Relaxed structures from a DFT study of Mn substituting for Al at the Σ3 (112)[1-10] symmetric tilt grain boundary in L12 Al3Sc

They can include metastable forms and reference structures, such as a clean host or a free molecule. Learned potentials proposed many of the starting structures, and made any amorphous part.

A slab (Al179MnSc60, net moment 4.2 μB), relaxed in r2SCAN with the first 40 atoms held:
240
Lattice="11.5587 7.0782 0 -11.5587 7.0782 0 0 0 37.88" pbc="T T F"
Sc -2.837 4.815 17.928
Sc 2.929 4.818 17.918
Sc -2.837 11.892 17.928
Sc 2.929 11.896 17.918
Al -5.735 4.847 17.97
Al 0.047 4.75 18.023
Al 5.824 4.847 17.97
Al 0.047 11.828 18.023
Al -9.948 7.14 18.99
Al -1.516 7.138 18.99
Al 1.611 7.14 18.99
Al 10.043 7.139 18.99
Al -7.164 7.185 18.992
Al -4.304 7.18 18.992
Al 4.395 7.185 18.992
Al 7.255 7.18 18.992
Sc 0.047 2.251 20.009
Sc 0.047 9.329 20.009
Al -7.126 4.617 20.231
Al -4.346 4.615 20.234
Al 4.433 4.617 20.231
Al 7.213 4.615 20.234
Al -1.445 4.704 20.295
Al 1.534 4.707 20.292
Al -1.445 11.782 20.295
Al 1.534 11.785 20.292
Sc -2.911 2.212 20.728
Sc 2.998 2.212 20.741
Al -5.736 9.197 20.747
Al 5.823 9.198 20.747
Sc -2.911 9.29 20.728
Sc 2.998 9.29 20.741
Al -7.139 6.947 21.748
Al 4.42 6.946 21.748
Al -10.132 7.026 21.709
Al -1.352 7.026 21.714
Al 1.427 7.026 21.709
Al 10.207 7.026 21.714
Al -4.331 6.947 21.751
Al 7.228 6.947 21.751
Al 9.009 7.116 6.48
Al -2.627 7.153 6.51
Al 0.119 0.614 6.589
Al 0.084 7.707 6.634
Al -5.481 7.021 6.673
Al 6.09 7.09 6.694
Al 1.752 2.54 7.122
Al 1.715 9.645 7.145
Al -1.651 2.504 7.176
Al -7.097 9.375 7.237
Mn -4.377 9.351 7.238
Al 4.427 9.382 7.234
Al -1.72 9.577 7.22
Al 7.287 9.431 7.282
Sc -0.039 4.967 7.482
Sc -0.06 12.033 7.478
Al -5.746 4.72 7.976
Al 5.808 4.735 8.022
Sc 3.012 4.829 8.016
Sc 3.037 11.895 8.019
Sc -2.97 4.809 8.11
Sc -2.987 11.913 8.107
Al -10.006 7.191 8.795
Al 1.553 7.196 8.797
Al -7.148 7.192 8.937
Al -1.418 7.2 8.929
Al 4.4 7.196 8.929
Al 10.145 7.199 8.919
Al -4.239 7.229 9.022
Al 7.32 7.229 9.049
Al 2.959 2.446 9.69
Sc 0.068 2.491 9.672
Al -2.863 9.54 9.748
Al 2.95 9.534 9.713
Sc 0.055 9.563 9.686
Al -2.84 2.459 9.782
Sc -5.725 9.554 9.847
Sc 5.833 9.55 9.84
Al -1.356 4.86 10.495
Al 1.461 4.873 10.457
Al -1.358 11.941 10.489
Al 1.462 11.949 10.46
Al -7.192 4.837 10.572
Al -4.288 4.84 10.609
Al 4.366 4.841 10.566
Al 7.271 4.841 10.623
Al 0.065 0.136 11.378
Sc -8.625 7.204 11.429
Al 0.062 7.214 11.386
Sc 2.93 7.203 11.425
Al -5.734 7.194 11.45
Sc -2.831 7.192 11.472
Al 5.82 7.195 11.453
Sc 8.73 7.193 11.479
Al 1.488 2.491 12.228
Al -1.385 9.566 12.247
Al 1.484 9.57 12.232
Al -1.373 2.484 12.253
Al -7.182 9.549 12.294
Al 4.375 9.546 12.294
Al 7.28 9.549 12.31
Al -4.275 9.551 12.309
Sc -5.735 4.838 13.088
Al -2.825 4.824 13.085
Al 2.922 4.836 13.066
Sc 5.823 4.841 13.093
Sc 0.054 4.85 13.053
Al -2.826 11.906 13.092
Sc 0.049 11.93 13.051
Al 2.92 11.912 13.064
Al -10.069 7.215 13.929
Al -7.192 7.212 13.935
Al -4.275 7.212 13.948
Al -1.385 7.214 13.941
Al 1.489 7.215 13.929
Al 4.365 7.211 13.935
Al 10.176 7.215 13.944
Al 7.281 7.215 13.952
Sc -2.84 2.479 14.847
Al 0.049 2.479 14.797
Sc 2.937 2.484 14.83
Al -5.733 9.571 14.819
Sc -2.84 9.557 14.845
Al 0.048 9.557 14.796
Sc 2.937 9.56 14.832
Al 5.825 9.571 14.818
Al -7.185 4.868 15.546
Al 1.478 4.851 15.548
Al 4.374 4.868 15.549
Al 1.478 11.93 15.546
Al -1.382 4.849 15.554
Al -4.281 4.865 15.555
Al 7.277 4.866 15.557
Al -1.381 11.926 15.556
Sc -5.733 7.218 16.413
Sc 5.824 7.219 16.415
Sc 0.048 0.117 16.475
Al -8.61 7.218 16.453
Al -2.856 7.215 16.464
Sc 0.047 7.195 16.474
Al 2.947 7.218 16.455
Al 8.703 7.215 16.465
Al 1.544 9.474 17.45
Al -1.449 2.395 17.456
Al 1.546 2.396 17.45
Al -1.448 9.473 17.454
Al -7.155 9.507 17.556
Al -4.309 9.503 17.572
Al 4.403 9.506 17.558
Al 7.25 9.503 17.573
Al -2.857 4.576 22.625
Al 2.944 4.574 22.624
Al -2.857 11.655 22.624
Al 2.944 11.652 22.624
Sc -5.739 4.563 22.656
Sc 0.046 4.616 22.651
Sc 5.82 4.563 22.656
Sc 0.046 11.694 22.652
Al -1.382 2.222 23.289
Al 1.465 2.22 23.291
Al -4.29 9.28 23.35
Al -1.382 9.3 23.289
Al 1.465 9.298 23.291
Al -7.175 9.281 23.355
Al 4.384 9.281 23.355
Al 7.268 9.28 23.35
Sc -8.63 6.974 24.237
Al -5.73 6.966 24.233
Al 0.036 6.984 24.223
Sc 2.929 6.974 24.237
Al 5.828 6.966 24.233
Al 0.036 14.063 24.223
Sc -2.843 6.971 24.262
Sc 8.715 6.971 24.262
Al -7.178 4.61 25.111
Al -4.294 4.611 25.101
Al -1.4 4.611 25.089
Al 1.488 4.612 25.1
Al 4.381 4.61 25.11
Al 7.265 4.611 25.101
Al -1.399 11.69 25.089
Al 1.488 11.69 25.101
Al -2.841 2.235 25.895
Sc 0.035 2.25 25.861
Al 2.933 2.243 25.914
Sc -5.723 9.32 25.879
Al -2.841 9.313 25.895
Sc 0.035 9.328 25.861
Al 2.933 9.322 25.914
Sc 5.836 9.32 25.879
Al -10.111 6.968 26.728
Al -7.14 6.963 26.731
Al 1.448 6.968 26.729
Al 4.418 6.963 26.732
Al -4.29 6.959 26.797
Al -1.398 6.962 26.791
Al 7.269 6.959 26.797
Al 10.16 6.962 26.791
Sc -2.843 4.563 27.541
Sc -2.844 11.641 27.541
Al -5.717 4.586 27.65
Al 0.029 4.588 27.639
Sc 2.933 4.627 27.607
Al 5.842 4.586 27.65
Al 0.028 11.665 27.639
Sc 2.933 11.706 27.609
Al -1.379 2.227 28.45
Al 1.448 2.274 28.439
Al -7.139 9.353 28.442
Al 1.449 9.351 28.44
Al 4.419 9.351 28.442
Al -4.306 9.303 28.455
Al -1.379 9.305 28.45
Al 7.253 9.303 28.456
Al -8.625 7.115 28.989
Al 2.934 7.111 28.994
Al -2.844 6.848 29.329
Al 8.715 6.848 29.329
Sc -5.774 6.954 29.366
Sc 0.088 6.953 29.363
Sc 5.785 6.954 29.366
Sc 0.089 14.031 29.363
Al -7.056 4.489 30.185
Al -4.26 4.541 30.177
Al -1.425 4.542 30.179
Al 1.368 4.494 30.178
Al 4.499 4.492 30.185
Al 7.297 4.542 30.177
Al -1.426 11.62 30.18
Al 1.364 11.569 30.178
Sc -2.84 2.107 30.911
Sc 2.938 2.115 30.922
Al 0.013 2.34 30.922
Sc -2.841 9.186 30.911
Sc 2.938 9.195 30.923
Al -5.702 9.418 30.928
Al 0.012 9.417 30.923
Al 5.858 9.416 30.929
Al -8.631 6.217 31.4
Al 2.927 6.221 31.409

A slab (Al179MnSc60, net moment 3 μB), relaxed in r2SCAN with the first 40 atoms held:
240
Lattice="11.5587 7.0782 0 -11.5587 7.0782 0 0 0 37.88" pbc="T T F"
Sc -2.837 4.815 17.928
Sc 2.929 4.818 17.918
Sc -2.837 11.892 17.928
Sc 2.929 11.896 17.918
Al -5.735 4.847 17.97
Al 0.047 4.75 18.023
Al 5.824 4.847 17.97
Al 0.047 11.828 18.023
Al -9.948 7.14 18.99
Al -1.516 7.138 18.99
Al 1.611 7.14 18.99
Al 10.043 7.139 18.99
Al -7.164 7.185 18.992
Al -4.304 7.18 18.992
Al 4.395 7.185 18.992
Al 7.255 7.18 18.992
Sc 0.047 2.251 20.009
Sc 0.047 9.329 20.009
Al -7.126 4.617 20.231
Al -4.346 4.615 20.234
Al 4.433 4.617 20.231
Al 7.213 4.615 20.234
Al -1.445 4.704 20.295
Al 1.534 4.707 20.292
Al -1.445 11.782 20.295
Al 1.534 11.785 20.292
Sc -2.911 2.212 20.728
Sc 2.998 2.212 20.741
Al -5.736 9.197 20.747
Al 5.823 9.198 20.747
Sc -2.911 9.29 20.728
Sc 2.998 9.29 20.741
Al -7.139 6.947 21.748
Al 4.42 6.946 21.748
Al -10.132 7.026 21.709
Al -1.352 7.026 21.714
Al 1.427 7.026 21.709
Al 10.207 7.026 21.714
Al -4.331 6.947 21.751
Al 7.228 6.947 21.751
Al -2.584 7.113 6.494
Al 8.989 7.107 6.472
Al 0.107 0.643 6.594
Al 0.1 7.687 6.593
Al -5.47 7.097 6.686
Al 6.001 7.078 6.701
Al 1.767 2.544 7.13
Al 1.713 9.626 7.134
Al -1.673 2.507 7.179
Al 4.419 9.403 7.245
Al -1.669 9.571 7.19
Al 7.27 9.397 7.276
Al -7.081 9.465 7.271
Al -4.32 9.476 7.302
Sc -0.06 12.053 7.446
Sc -0.044 4.955 7.467
Al -5.773 4.747 7.992
Sc 3.04 4.843 7.987
Sc 3.007 11.883 8.033
Sc -2.993 4.802 8.107
Mn 5.816 4.789 8.126
Sc -2.974 11.893 8.095
Al -10.017 7.188 8.797
Al 1.548 7.194 8.802
Al -7.178 7.207 8.906
Al -1.412 7.187 8.918
Al 10.127 7.201 8.912
Al -4.227 7.223 9.035
Al 4.422 7.176 8.951
Al 7.287 7.183 9.035
Sc 0.058 2.491 9.669
Al 2.953 2.461 9.699
Al 2.95 9.522 9.708
Sc 0.054 9.574 9.679
Al -2.849 2.445 9.774
Al -2.845 9.534 9.785
Sc 5.833 9.551 9.843
Sc -5.726 9.529 9.862
Al 1.468 4.876 10.449
Al 4.383 4.845 10.543
Al -1.358 4.86 10.487
Al -1.37 11.947 10.491
Al 1.455 11.954 10.464
Al -7.199 4.842 10.574
Al -4.291 4.837 10.615
Al 7.251 4.838 10.589
Al 0.061 0.137 11.376
Sc -8.629 7.21 11.424
Al 0.062 7.213 11.378
Sc 2.927 7.208 11.436
Al -5.741 7.185 11.451
Sc -2.831 7.19 11.474
Al 5.819 7.197 11.46
Sc 8.727 7.197 11.479
Al -1.377 2.486 12.249
Al 1.483 2.495 12.226
Al 1.483 9.572 12.231
Al 4.372 9.55 12.295
Al 7.278 9.549 12.309
Al -7.187 9.553 12.296
Al -4.278 9.553 12.313
Al -1.378 9.562 12.254
Sc -5.738 4.839 13.092
Al -2.825 4.823 13.087
Al 2.922 4.836 13.059
Sc 5.821 4.841 13.099
Sc 0.053 4.853 13.05
Al -2.83 11.904 13.082
Sc 0.047 11.931 13.051
Al 2.917 11.914 13.065
Al -10.073 7.217 13.926
Al -7.195 7.212 13.936
Al -1.385 7.215 13.941
Al 1.487 7.216 13.931
Al 4.364 7.213 13.94
Al 10.173 7.215 13.943
Al -4.278 7.211 13.95
Al 7.281 7.214 13.953
Sc -2.841 2.479 14.847
Al 0.048 2.48 14.794
Sc 2.936 2.485 14.828
Al -5.735 9.572 14.822
Sc -2.842 9.558 14.845
Al 0.046 9.558 14.797
Sc 2.934 9.562 14.835
Al 5.824 9.572 14.82
Al -7.186 4.869 15.547
Al 1.476 4.851 15.548
Al 4.374 4.87 15.549
Al 1.477 11.931 15.547
Al -1.383 4.848 15.554
Al -4.281 4.866 15.555
Al 7.276 4.865 15.557
Al -1.383 11.927 15.555
Sc -5.735 7.218 16.414
Sc 5.824 7.219 16.416
Sc 0.047 0.118 16.474
Al -8.612 7.22 16.454
Al -2.857 7.215 16.465
Sc 0.046 7.195 16.475
Al 2.947 7.218 16.455
Al 8.702 7.215 16.463
Al 1.544 2.397 17.448
Al -1.45 2.395 17.456
Al -1.449 9.473 17.453
Al 1.545 9.473 17.452
Al -7.157 9.506 17.557
Al -4.309 9.503 17.57
Al 4.403 9.507 17.561
Al 7.25 9.504 17.574
Al -2.857 4.577 22.625
Al 2.944 4.574 22.624
Al -2.857 11.655 22.625
Al 2.944 11.652 22.624
Sc -5.739 4.564 22.656
Sc 0.046 4.616 22.651
Sc 5.819 4.564 22.657
Sc 0.046 11.694 22.651
Al -1.382 2.222 23.289
Al 1.465 2.22 23.291
Al -4.29 9.28 23.35
Al -1.382 9.3 23.288
Al 1.465 9.298 23.291
Al 7.268 9.28 23.35
Al -7.175 9.281 23.355
Al 4.383 9.28 23.355
Sc -8.63 6.974 24.237
Al -5.73 6.966 24.233
Al 0.036 6.984 24.223
Sc 2.929 6.974 24.237
Al 5.828 6.966 24.233
Al 0.036 14.063 24.223
Sc -2.843 6.971 24.262
Sc 8.715 6.971 24.262
Al -7.177 4.61 25.111
Al -4.293 4.611 25.101
Al -1.399 4.612 25.089
Al 1.488 4.612 25.1
Al 4.381 4.61 25.111
Al 7.265 4.611 25.101
Al -1.399 11.69 25.089
Al 1.488 11.691 25.101
Al -2.841 2.235 25.895
Sc 0.035 2.25 25.861
Al 2.933 2.243 25.914
Sc -5.723 9.32 25.879
Al -2.841 9.313 25.895
Sc 0.035 9.328 25.861
Al 2.933 9.322 25.914
Sc 5.836 9.32 25.879
Al -10.111 6.968 26.728
Al -7.14 6.963 26.731
Al 1.448 6.968 26.729
Al 4.419 6.963 26.732
Al -4.29 6.959 26.797
Al -1.398 6.962 26.791
Al 7.269 6.959 26.797
Al 10.16 6.962 26.791
Sc -2.843 4.563 27.541
Sc -2.844 11.641 27.541
Al -5.717 4.586 27.65
Al 0.029 4.588 27.639
Sc 2.933 4.628 27.608
Al 5.842 4.586 27.65
Al 0.028 11.666 27.64
Sc 2.933 11.706 27.608
Al 1.449 2.274 28.44
Al -7.139 9.352 28.442
Al 1.449 9.352 28.44
Al 4.42 9.352 28.442
Al -1.379 2.227 28.45
Al -4.306 9.303 28.456
Al -1.379 9.305 28.45
Al 7.253 9.303 28.456
Al -8.625 7.114 28.991
Al 2.934 7.113 28.991
Al -2.844 6.848 29.329
Al 8.715 6.848 29.329
Sc -5.774 6.954 29.367
Sc 0.089 6.953 29.363
Sc 5.785 6.954 29.366
Sc 0.089 14.031 29.363
Al -7.057 4.49 30.185
Al -4.261 4.541 30.177
Al -1.426 4.542 30.18
Al 1.366 4.492 30.178
Al 4.501 4.49 30.185
Al 7.298 4.541 30.177
Al -1.426 11.621 30.18
Al 1.365 11.57 30.178
Sc -2.84 2.107 30.911
Sc 2.938 2.116 30.923
Al 0.013 2.339 30.922
Sc -2.841 9.186 30.911
Sc 2.938 9.194 30.923
Al -5.701 9.417 30.929
Al 0.013 9.418 30.922
Al 5.858 9.417 30.928
Al -8.632 6.219 31.403
Al 2.927 6.219 31.404
